Relaxed structures: P63/mmc MnAs(10-10) on Cmce LaOS(110)

2 cells of MnAs(10-10) on 1 of LaOS(110), with [0001] along [001]; the film is strained by +4.2% and −3.2% in the plane and −0.5% along its normal. The learned potential PET-MAD placed the film on the substrate, for up to three pairs of terminations. DFT then relaxed up to 6 Å on each side of the interface, with the rest of the substrate held and the rest of the film rigid, and the same atoms of each slab alone.

The interface (16 As, 14 La, 16 Mn, 14 O and 14 S atoms), relaxed in r2SCAN+rVV10:
74
Lattice="5.9226 0 0 0 7.23 0 0 0 44.8" pbc="T T F"
S 3.828 0.259 6.694
La 0.01 5.305 7.032
O 4.545 3.823 7.689
O 1.356 3.751 7.756
S 2.324 7.078 8.121
La 5.885 2.023 8.459
La 2.954 4.139 9.37
S 5.21 6.43 9.623
O 4.437 2.459 10.247
O 1.469 2.421 10.317
S 0.779 5.774 10.96
La 2.952 0.781 11.145
La 0 2.924 12.102
S 3.702 5.163 12.297
O 4.442 1.258 12.942
O 1.481 1.231 13.001
S 2.221 4.556 13.646
La 0 6.795 13.841
La 2.961 1.709 14.805
S 5.182 3.948 15
O 4.442 0.043 15.645
O 1.481 0.016 15.704
S 0.741 3.342 16.349
La 2.961 5.58 16.545
La 0 0.494 17.509
S 3.702 2.733 17.704
O 4.442 6.058 18.349
O 1.481 6.032 18.408
S 2.221 2.127 19.053
La 0 4.365 19.248
La 2.95 6.504 20.181
S 5.218 1.437 20.535
O 4.446 4.937 21.044
O 1.499 4.85 21.052
S 0.839 0.907 21.88
La 3.012 3.187 22.047
La 0.057 5.295 22.894
O 4.697 3.536 23.55
O 1.491 3.661 23.676
S 3.27 0.645 24.048
La 0.161 2.098 24.505
S 0.293 6.416 25.58
As 3.232 0.958 26.292
As 3.275 4.347 26.392
Mn 1.792 6.238 27.355
Mn 4.721 6.273 27.366
Mn 1.817 2.733 27.627
Mn 4.679 2.721 27.651
As 0.297 0.901 28.549
As 0.282 4.505 28.568
As 3.251 6.306 29.547
As 3.245 2.697 29.721
Mn 1.767 0.87 30.719
Mn 4.737 0.87 30.714
Mn 1.766 4.531 30.73
Mn 4.734 4.532 30.734
As 0.291 2.701 31.815
As 0.291 6.316 31.815
As 3.252 0.893 32.888
As 3.252 4.508 32.888
Mn 1.772 2.701 33.961
Mn 4.733 2.701 33.961
Mn 1.772 6.316 33.961
Mn 4.733 6.316 33.961
As 0.291 0.893 35.034
As 0.291 4.508 35.034
As 3.252 2.701 36.107
As 3.252 6.316 36.107
Mn 1.772 0.893 37.18
Mn 4.733 0.893 37.18
Mn 1.772 4.508 37.18
Mn 4.733 4.508 37.18
As 0.291 2.701 38.253
As 0.291 6.316 38.253

The slab of Cmce LaOS(110) alone (14 La, 14 O and 14 S atoms), relaxed in r2SCAN+rVV10:
42
Lattice="5.9226 0 0 0 7.23 0 0 0 32" pbc="T T F"
S 3.828 0.259 7.022
La 0.01 5.305 7.36
O 4.545 3.823 8.016
O 1.356 3.751 8.084
S 2.324 7.078 8.449
La 5.885 2.023 8.787
La 2.954 4.139 9.698
S 5.21 6.43 9.95
O 1.469 2.421 10.645
O 4.437 2.459 10.575
S 0.779 5.774 11.288
La 2.952 0.781 11.472
La 0 2.924 12.43
S 3.702 5.163 12.625
O 1.481 1.231 13.329
O 4.442 1.258 13.27
S 2.221 4.556 13.974
La 0 6.795 14.169
La 2.961 1.709 15.133
S 5.182 3.948 15.328
O 1.481 0.016 16.032
O 4.442 0.043 15.973
S 0.741 3.342 16.677
La 2.961 5.58 16.872
La 0 0.494 17.836
S 3.702 2.733 18.032
O 1.481 6.032 18.735
O 4.442 6.058 18.676
S 2.221 2.127 19.38
La 0 4.365 19.576
La 2.969 6.504 20.542
S 5.154 1.51 20.739
O 1.488 4.824 21.433
O 4.457 4.863 21.37
S 0.713 0.87 22.072
La 2.968 3.15 22.332
La 0.037 5.262 23.218
S 3.604 0.199 23.613
O 1.378 3.481 24.016
O 4.569 3.546 23.958
La 5.915 1.993 24.703
S 2.074 7.028 25.014

The strained slab of P63/mmc MnAs(10-10) alone (16 As and 16 Mn atoms), relaxed in r2SCAN+rVV10:
32
Lattice="5.9226 0 0 0 7.23 0 0 0 25.6" pbc="T T F"
As 3.329 0.903 6.846
As 3.329 4.518 6.846
Mn 1.931 2.71 7.985
Mn 4.728 2.71 7.985
Mn 1.93 6.325 7.985
Mn 4.728 6.325 7.985
As 0.368 0.902 8.924
As 0.368 4.518 8.924
As 3.329 2.71 10.143
As 3.329 6.325 10.143
Mn 1.836 0.902 11.165
Mn 4.822 0.902 11.163
Mn 1.836 4.518 11.165
Mn 4.822 4.518 11.163
As 0.367 2.71 12.264
As 0.367 6.325 12.264
As 3.329 0.902 13.336
As 3.329 4.518 13.336
Mn 1.848 2.71 14.41
Mn 4.809 2.71 14.41
Mn 1.848 6.325 14.41
Mn 4.809 6.325 14.41
As 0.367 0.902 15.482
As 0.367 4.518 15.482
As 3.329 2.71 16.555
As 3.329 6.325 16.555
Mn 1.848 0.902 17.628
Mn 4.809 0.902 17.628
Mn 1.848 4.518 17.628
Mn 4.809 4.518 17.628
As 0.367 2.71 18.701
As 0.367 6.325 18.701
